Relaxed surfaces of CuNi6O12 (Imm2)

Miller indices refer to the conventional cell with roughly a = 5.6 Å, b = 16.9 Å, c = 8.0 Å. A slab's termination, or an adsorbate's site, needn't be the most stable one. Unless it was free, the lattice is the bulk crystal's, which may come from another functional.

A (130) slab (6 Cu, 36 Ni and 72 O atoms, net moment 5.5 μB), relaxed in r2SCAN:
114
Lattice="7.9171 0 0 -3.9585 11.9592 0 0 0 24.3681" pbc="T T F"
O -1.169 6.758 7.029
O 1.174 9.12 7.008
O 1.133 1.135 7.119
O 2.823 2.788 7.12
O 5.11 5.117 7.149
O 2.813 10.763 7.131
Ni 2.95 0.962 7.294
Ni 1.007 2.961 7.313
Ni -0.99 5.006 7.324
Ni 4.986 6.937 7.302
Ni 2.932 8.941 7.289
Ni 0.995 10.876 7.287
O 4.82 0.813 7.379
O -0.859 3.115 7.403
O 0.894 4.834 7.409
O 3.099 7.056 7.381
O 4.82 8.818 7.381
O -0.896 11.044 7.382
Cu 3.964 3.944 7.955
Cu 3.954 11.932 7.952
O 3.109 0.81 9.246
Ni 4.933 0.94 9.213
Ni -0.968 2.986 9.244
O -0.849 4.82 9.248
Ni 2.981 6.95 9.219
O 4.82 7.098 9.228
O 3.09 8.783 9.225
Ni 4.929 8.931 9.219
Ni -0.986 10.931 9.222
O 0.85 11.064 9.231
O 6.841 1.072 9.296
O 5.039 2.859 9.295
O 0.856 3.102 9.264
Ni 0.987 4.939 9.257
O 2.89 5.038 9.307
O 1.11 6.809 9.344
O -1.116 9.059 9.334
O -2.891 10.841 9.3
O 5.069 1.097 11.104
O 6.801 2.832 11.1
O 1.129 5.075 11.116
O 2.861 6.81 11.115
O -2.867 9.072 11.114
O -1.115 10.801 11.115
Ni 6.946 0.981 11.202
Ni 4.951 2.977 11.196
Ni 2.981 4.93 11.204
Ni 0.983 6.923 11.193
Ni -0.986 8.912 11.187
Ni -2.995 10.964 11.206
O 0.879 0.858 11.306
O 3.09 3.078 11.308
O 4.842 4.832 11.311
O -0.88 7.044 11.302
O 0.872 8.796 11.306
O 3.078 11.081 11.316
Cu 3.959 7.94 12.193
Cu 0 11.929 12.175
O 7.037 0.866 13.066
O 4.842 3.078 13.057
O 3.09 4.833 13.06
O 0.879 7.052 13.062
O -0.881 8.789 13.052
O -3.087 11.074 13.062
Ni 0.983 0.987 13.175
Ni 2.981 2.98 13.164
Ni 4.951 4.933 13.172
Ni -0.971 6.929 13.166
Ni 0.964 8.905 13.162
Ni 2.972 10.958 13.181
O 2.861 1.101 13.254
O 1.129 2.835 13.253
O -1.116 5.078 13.268
O 5.069 6.814 13.264
O 2.844 9.068 13.254
O 1.091 10.797 13.255
O 1.11 1.101 15.024
O 2.842 10.811 15.034
O 4.82 0.812 15.14
Ni 2.981 0.961 15.149
O 2.89 2.872 15.061
Ni 0.987 2.971 15.112
O -0.849 3.09 15.12
O 0.856 4.808 15.104
Ni -0.968 4.924 15.124
O 5.039 5.052 15.073
O -1.077 6.839 15.072
O 3.109 7.101 15.122
O 4.808 8.805 15.137
Ni 2.973 8.938 15.146
O 1.068 9.028 15.068
Ni 0.971 10.938 15.149
O -0.868 11.087 15.143
Ni 4.933 6.97 15.155
Cu 3.964 3.966 16.413
Cu -0.004 7.937 16.416
O 3.099 0.854 16.987
Ni 6.927 2.904 17.044
O 0.894 3.076 16.96
O -0.859 4.795 16.965
O 4.82 7.097 16.989
O 3.063 8.825 16.987
O 0.861 11.052 16.987
Ni 4.986 0.973 17.067
Ni 1.007 4.949 17.055
Ni 2.95 6.948 17.074
Ni -2.964 8.994 17.081
Ni -1.026 10.928 17.079
O 5.11 2.794 17.219
O 2.823 5.122 17.248
O 1.133 6.775 17.249
O -1.145 9.107 17.237
O 6.748 1.152 17.339
O -2.784 10.75 17.36

A (001) slab (6 Cu, 36 Ni and 72 O atoms, net moment 8 μB), relaxed in r2SCAN with the first 38 atoms held:
114
Lattice="5.6155 0 0 0 16.9792 0 0 0 24.2741" pbc="T T F"
O 2.808 1.256 11.042
O 2.808 6.929 11.029
O 2.808 10.05 11.029
O 2.808 15.723 11.042
Ni 1.383 0 11.146
Ni 4.233 0 11.146
O 2.808 4.431 11.06
O 2.808 12.548 11.06
Ni 1.397 5.715 11.168
Ni 4.218 5.715 11.168
Ni 1.397 11.264 11.168
Ni 4.218 11.264 11.168
O 0 1.245 11.264
O 0 4.484 11.272
O 0 6.952 11.258
O 0 10.027 11.258
O 0 12.495 11.272
O 0 15.734 11.264
Cu 2.808 2.84 12.131
Cu 2.808 14.139 12.131
O 1.246 0 13.005
O 4.37 0 13.005
O 1.254 5.735 13.018
O 4.361 5.735 13.018
O 1.254 11.244 13.018
O 4.361 11.244 13.018
Ni 0 1.389 13.129
Ni 0 4.292 13.125
Ni 0 7.103 13.114
Ni 0 9.876 13.114
Ni 0 12.688 13.125
Ni 0 15.59 13.129
O 1.257 2.802 13.236
O 4.359 2.802 13.236
O 1.241 8.49 13.246
O 4.374 8.49 13.246
O 1.257 14.177 13.236
O 4.359 14.177 13.236
O 0 1.69 6.977
O 0 15.289 6.977
O 0 4.014 7.115
O 0 7.298 7.084
O 0 9.681 7.084
O 0 12.965 7.115
O 2.808 1.568 7.326
Ni 1.371 2.799 7.263
Ni 4.244 2.799 7.263
O 2.808 4.03 7.341
O 2.808 7.258 7.34
Ni 1.387 8.49 7.258
Ni 4.229 8.49 7.258
O 2.808 9.721 7.34
O 2.808 12.949 7.341
Ni 1.371 14.181 7.263
Ni 4.244 14.181 7.263
O 2.808 15.411 7.326
Cu 0 5.664 7.917
Cu 0 11.316 7.917
Ni 2.808 1.41 9.17
O 1.605 2.825 9.182
O 4.011 2.825 9.182
Ni 2.808 4.219 9.175
Ni 2.808 7.104 9.187
O 1.604 8.49 9.206
O 4.012 8.49 9.206
Ni 2.808 9.875 9.187
Ni 2.808 12.76 9.175
O 1.605 14.155 9.182
O 4.011 14.155 9.182
Ni 2.808 15.569 9.17
O 1.571 0 9.282
O 4.045 0 9.282
O 1.542 5.667 9.254
O 4.073 5.667 9.254
O 1.542 11.313 9.254
O 4.073 11.313 9.254
O 0 1.572 14.992
O 0 4.101 15.021
O 0 7.216 15.017
O 0 9.763 15.017
O 0 12.878 15.021
O 0 15.407 14.992
O 2.808 1.603 15.11
Ni 1.422 2.805 15.117
Ni 4.194 2.805 15.117
O 2.808 4.011 15.089
O 2.808 7.283 15.069
Ni 1.429 8.49 15.088
Ni 4.187 8.49 15.088
O 2.808 9.696 15.069
O 2.808 12.968 15.089
Ni 1.422 14.174 15.117
Ni 4.194 14.174 15.117
O 2.808 15.376 15.11
Cu 0 5.636 16.351
Cu 0 11.344 16.351
O 1.583 8.49 16.932
O 4.032 8.49 16.932
O 1.578 2.826 16.953
O 4.037 2.826 16.953
Ni 2.808 4.243 17.023
Ni 2.808 7.05 17.009
Ni 2.808 9.929 17.009
Ni 2.808 12.737 17.023
O 1.578 14.153 16.953
O 4.037 14.153 16.953
Ni 2.808 1.354 17.082
Ni 2.808 15.625 17.082
O 1.628 5.651 17.181
O 3.987 5.651 17.181
O 1.628 11.328 17.181
O 3.987 11.328 17.181
O 1.676 0 17.334
O 3.94 0 17.334

A (110) slab (4 Cu, 24 Ni and 48 O atoms, net moment 8.3 μB), relaxed in r2SCAN:
76
Lattice="7.9171 0 0 -3.9585 8.9419 0 0 0 24.1513" pbc="T T F"
O -3.47 7.9 6.703
O -2.652 8.923 6.977
O 2.809 1.796 7.202
Ni 0.993 1.793 7.401
O -0.696 2.014 7.393
O 1.15 6.763 7.425
Ni 3.065 6.994 7.397
O -0.716 4.674 7.938
Ni 2.993 0.214 8.037
Ni 1.01 4.999 8.03
O 2.939 5.167 8.216
O 4.871 0.357 8.272
Cu 3.136 3.238 8.418
O 1.195 3.235 8.506
Ni -0.927 3.102 8.807
O 4.912 3.082 9.098
O -0.83 7.648 9.067
Ni 1.033 7.624 9.059
O 2.883 7.555 9.151
O 3.068 1.142 9.799
Ni 4.931 1.336 9.839
O 1.15 5.931 9.834
O 6.785 1.529 9.889
Ni 2.998 5.889 9.942
O 4.857 5.801 10.057
O -1.105 3.891 10.639
O 0.864 8.598 10.642
Ni 4.943 4.063 10.733
Ni -0.983 8.486 10.729
O 3.091 4.219 10.805
O -2.848 8.42 10.895
Cu -0.025 5.345 11.202
O 5.051 2.32 11.468
Ni -0.976 2.251 11.584
O 3.098 6.563 11.669
Ni -2.969 6.723 11.671
O -1.092 6.854 11.7
O 0.893 2.197 11.771
O 4.851 4.982 12.38
O 2.867 0.324 12.451
Ni 0.989 0.456 12.48
O 7.057 0.616 12.482
Ni 2.983 4.928 12.567
O 1.092 4.858 12.683
Cu 3.934 1.833 12.949
O -0.867 2.959 13.346
O -2.848 7.7 13.256
Ni 0.984 3.115 13.418
Ni -0.983 7.635 13.423
O 2.854 3.288 13.513
O 0.864 7.523 13.509
O 0.898 1.378 14.094
Ni 6.957 1.29 14.209
O 5.109 1.248 14.318
O 2.826 5.649 14.263
Ni 0.973 5.842 14.312
O -0.891 6.037 14.352
O 2.883 8.565 15
O 0.954 4.097 15.053
O -0.83 8.472 15.084
Ni 1.033 8.497 15.093
Ni 3.032 4.077 15.344
O 5.153 3.944 15.645
Cu -0.823 3.941 15.733
O 6.898 2.012 15.935
O 0.912 6.821 15.879
Ni 4.969 2.18 16.121
Ni -0.966 6.964 16.114
O 3.243 2.504 16.213
O 5.109 0.416 16.727
Ni 4.952 5.386 16.75
Ni 7.024 0.184 16.755
O 3.263 5.165 16.759
O -1.149 5.383 16.949
O -2.652 7.198 17.174
O -3.47 8.221 17.448

A (101) slab (6 Cu, 36 Ni and 72 O atoms, net moment 5.5 μB), relaxed in r2SCAN with the first 38 atoms held:
114
Lattice="9.7064 0 0 -4.8532 8.4896 0 0 0 27.2886" pbc="T T F"
Ni 6.427 0 11.65
Ni 1.601 2.774 11.652
Ni -3.253 5.715 11.652
O 7.864 0 12.838
O 5.724 1.245 12.847
O 0.866 1.538 12.844
O 3.027 2.755 12.839
O -1.826 5.735 12.839
O 5.719 6.952 12.844
O 0.871 7.244 12.847
O 0.877 4.005 12.851
O 5.73 4.484 12.851
O 3.205 0 12.981
O 8.059 2.802 12.963
O 3.206 5.688 12.963
Ni 4.827 0 13.906
Ni 2.379 1.386 13.917
Ni 7.245 1.389 13.926
Ni -0.016 2.774 13.931
Ni 2.389 4.198 13.924
Ni 7.242 4.292 13.924
Ni 4.837 5.715 13.931
Ni -2.474 7.103 13.917
Ni 2.392 7.1 13.926
O 6.423 0 14.87
O 1.576 2.755 14.885
O -3.277 5.735 14.885
O 1.769 0 15.006
O 3.918 1.256 15.009
O 8.761 1.56 15.001
O 6.605 2.802 15.013
O -0.92 4.059 15.019
O 3.933 4.431 15.019
O 1.752 5.688 15.013
O 3.907 6.929 15.001
O -0.935 7.233 15.009
Cu 4.806 2.84 15.638
Cu -0.047 5.65 15.638
Ni 0.052 0 7.146
Ni 4.85 2.81 7.205
Ni -0.003 5.679 7.205
O -0.675 1.348 8.194
O 4.178 7.142 8.194
O 1.545 0 8.288
O 4.078 1.513 8.305
O 6.347 2.814 8.332
O 4.093 4.121 8.31
O -0.76 4.368 8.31
O 1.493 5.676 8.332
O -0.775 6.976 8.305
O 6.444 0 8.405
O 1.622 2.848 8.39
O 6.475 5.642 8.39
Ni 8.099 0 9.276
Ni 0.825 1.408 9.298
Ni 3.222 2.812 9.349
Ni 5.647 4.233 9.34
Ni 0.793 4.256 9.34
Ni -1.631 5.677 9.349
Ni -4.029 7.081 9.298
Ni 5.632 1.401 9.358
Ni 0.778 7.089 9.358
O 9.699 0 10.194
O 4.839 2.829 10.281
O -0.014 5.66 10.281
O 5.014 0 10.426
O 2.32 1.578 10.42
O 0.154 2.816 10.414
O 5.007 5.674 10.414
O -2.533 6.912 10.42
O 7.143 1.268 10.465
O 2.326 4.07 10.454
O -2.527 4.42 10.454
O 2.29 7.221 10.465
Cu 8.058 2.827 11.051
Cu 3.205 5.662 11.051
Ni 3.147 0 16.279
Ni 8.094 2.806 16.278
Ni 3.24 5.683 16.278
O 4.593 0 17.448
O 7.375 1.582 17.469
O -2.349 4.114 17.536
O 2.504 4.376 17.536
O 2.522 6.907 17.469
O 2.437 1.293 17.574
O -0.126 2.838 17.575
O 4.83 2.83 17.577
O -0.023 5.659 17.577
O 4.728 5.652 17.575
O -2.416 7.197 17.574
O 9.689 0 17.655
Ni 1.579 0 18.624
Ni 4.056 1.401 18.571
Ni 8.86 1.379 18.59
Cu 1.602 2.83 18.555
Ni 6.453 2.788 18.567
Ni -0.817 4.244 18.598
Ni 4.036 4.246 18.598
Ni 1.6 5.702 18.567
Cu 6.455 5.659 18.555
Ni -0.797 7.089 18.571
Ni 4.007 7.111 18.59
O 3.257 0 19.526
O 8.158 0 19.501
O 0.746 1.355 19.536
O 5.606 1.492 19.472
O 3.297 2.823 19.499
O 8.059 2.81 19.521
O 5.629 4.168 19.5
O 0.775 4.322 19.5
O -1.556 5.667 19.499
O 3.206 5.68 19.521
O 0.753 6.997 19.472
O 5.599 7.135 19.536
